Relaxed crystal structures

Ca2Ga2Se2S3 (P-3m1), relaxed in optB86b-vdW:
{"group": "P-3m1", "cell": {"a": 3.949, "c": 16.132}, "sites": [["Ca", "2d", "1/3", "2/3", 0.1027], ["Ga", "2d", "1/3", "2/3", 0.6666], ["Se", "2d", "1/3", "2/3", 0.4008], ["S", "1a", 0, 0, 0], ["S", "2d", "1/3", "2/3", 0.8028]]}

CdGa2Se4 (I-4), relaxed in optB86b-vdW:
{"group": "I-4", "cell": {"a": 5.766, "c": 10.872}, "sites": [["Cd", "2a", 0, 0, 0], ["Ga", "2b", 0, 0, 0.5], ["Ga", "2c", 0, 0.5, 0.25], ["Se", "8g", 0.2786, 0.2541, 0.1406]]}

HgGa2Se4 (I-4), relaxed in optB86b-vdW:
{"group": "I-4", "cell": {"a": 5.773, "c": 10.893}, "sites": [["Hg", "2a", 0, 0, 0], ["Ga", "2b", 0, 0, 0.5], ["Ga", "2c", 0, 0.5, 0.25], ["Se", "8g", 0.2812, 0.2551, 0.1418]]}

HgGa2SeS3 (P2), relaxed in optB86b-vdW:
{"group": "P2", "cell": {"a": 5.581, "b": 10.428, "c": 5.636, "beta": 89.26}, "sites": [["Hg", "1a", 0, 0, 0], ["Hg", "1d", 0.5, 0.512, 0.5], ["Ga", "1a", 0, 0.5122, 0], ["Ga", "1d", 0.5, -0.0008, 0.5], ["Ga", "1c", 0.5, 0.2631, 0], ["Ga", "1b", 0, 0.7557, 0.5], ["Se", "2e", 0.2478, 0.1502, 0.2881], ["S", "2e", 0.7662, 0.6468, 0.7744], ["S", "2e", 0.7253, 0.8614, 0.2669], ["S", "2e", 0.2287, 0.3747, 0.7702]]}

GaAlSeS2 (P-3m1), relaxed in optB86b-vdW:
{"group": "P-3m1", "cell": {"a": 3.655, "c": 18.407}, "sites": [["S", "2d", "1/3", "2/3", 0.0854], ["Al", "2d", "2/3", "1/3", 0.1443], ["S", "2c", 0, 0, 0.2247], ["Ga", "2c", 0, 0, 0.345], ["Se", "2d", "2/3", "1/3", 0.4112]]}

ScGaSeS2 (P-3m1), relaxed in r2SCAN+rVV10:
{"group": "P-3m1", "cell": {"a": 3.782, "c": 18.551}, "sites": [["S", "2d", "1/3", "2/3", 0.0847], ["Sc", "2d", "2/3", "1/3", 0.1484], ["S", "2c", 0, 0, 0.233], ["Ga", "2c", 0, 0, 0.3508], ["Se", "2d", "2/3", "1/3", 0.4113]]}

GaAlSeS2 (R-3m), relaxed in optB86b-vdW:
{"group": "R-3m", "cell": {"a": 3.652, "c": 55.325}, "sites": [["S", "6c", 0, 0, 0.6951], ["Al", "6c", 0, 0, 0.3815], ["S", "6c", 0, 0, 0.0748], ["Ga", "6c", 0, 0, 0.1149], ["Se", "6c", 0, 0, 0.8036]]}

Ga2Al2SeS5 (P2/m), relaxed in optB86b-vdW:
{"group": "P2/m", "cell": {"a": 6.261, "b": 3.618, "c": 18.242, "beta": 89.66}, "sites": [["S", "2m", 0.3323, 0, 0.0851], ["S", "2n", 0.832, 0.5, 0.0849], ["Al", "2m", -0.0024, 0, 0.1453], ["Al", "2n", 0.4978, 0.5, 0.1456], ["S", "2m", 0.6629, 0, 0.2269], ["S", "2n", 0.1631, 0.5, 0.2267], ["Ga", "2m", 0.6636, 0, 0.3483], ["Ga", "2n", 0.158, 0.5, 0.348], ["Se", "2m", 0.3256, 0, 0.416], ["S", "2n", 0.827, 0.5, 0.4062]]}

InGaSe3 (P-3m1), relaxed in optB86b-vdW:
{"group": "P-3m1", "cell": {"a": 3.955, "c": 19.184}, "sites": [["Se", "2d", "1/3", "2/3", 0.0766], ["In", "2c", 0, 0, 0.1487], ["Se", "2d", "2/3", "1/3", 0.2379], ["Ga", "2d", "2/3", "1/3", 0.3607], ["Se", "2d", "1/3", "2/3", 0.4175]]}

Ga2Al2SeS5 (Pc), relaxed in optB86b-vdW:
{"group": "Pc", "cell": {"a": 11.285, "b": 6.42, "c": 7.11, "beta": 120.94}, "sites": [["Ga", "2a", 0, 0.0681, 0], ["Ga", "2a", 0.352, 0.0961, 0.0213], ["Al", "2a", 0.5066, 0.5689, 0.0021], ["Al", "2a", 0.8427, 0.5963, 0.0053], ["Se", "2a", 0.1464, 0.1229, 0.3994], ["S", "2a", 0.485, 0.0844, 0.4045], ["S", "2a", 0.7964, 0.0854, 0.3747], ["S", "2a", 0.6401, 0.5864, 0.382], ["S", "2a", 0.9692, 0.5811, 0.3835], ["S", "2a", 0.3054, 0.584, 0.3821]]}

Ga2Al2SeS5 (Pmc21), relaxed in optB86b-vdW:
{"group": "Pmc2_1", "cell": {"a": 3.651, "b": 18.681, "c": 5.936}, "sites": [["Se", "2a", 0, 0.0636, 0.47], ["S", "2b", 0.5, 0.1172, 0.0255], ["Ga", "2b", 0.5, 0.1233, 0.6494], ["Al", "2a", 0, 0.1761, 0.2037], ["S", "2b", 0.5, 0.2308, 0.4426], ["S", "2a", 0, 0.277, 0.9409], ["Al", "2b", 0.5, 0.3326, 0.7054], ["S", "2a", 0, 0.392, 0.5245], ["Ga", "2a", 0, 0.3844, 0.1472], ["S", "2b", 0.5, 0.4342, 0.9726]]}

Ga2Al2SeS5 (Cm), relaxed in optB86b-vdW:
{"group": "Cm", "cell": {"a": 15.443, "b": 3.658, "c": 7.049, "beta": 102.65}, "sites": [["Ga", "2a", 0.0905, 0, 0.7946], ["Ga", "2a", 0.9132, 0, 0.176], ["Al", "2a", 0.6698, 0, 0.3042], ["Al", "2a", 0.3406, 0, 0.6688], ["S", "2a", 0.1845, 0, 0.0979], ["S", "2a", 0.8229, 0, 0.8765], ["S", "2a", 0.1758, 0, 0.5548], ["S", "2a", 0.83, 0, 0.4279], ["Se", "2a", 0.5062, 0, 0.3018], ["S", "2a", 0.5008, 0, 0.7899]]}
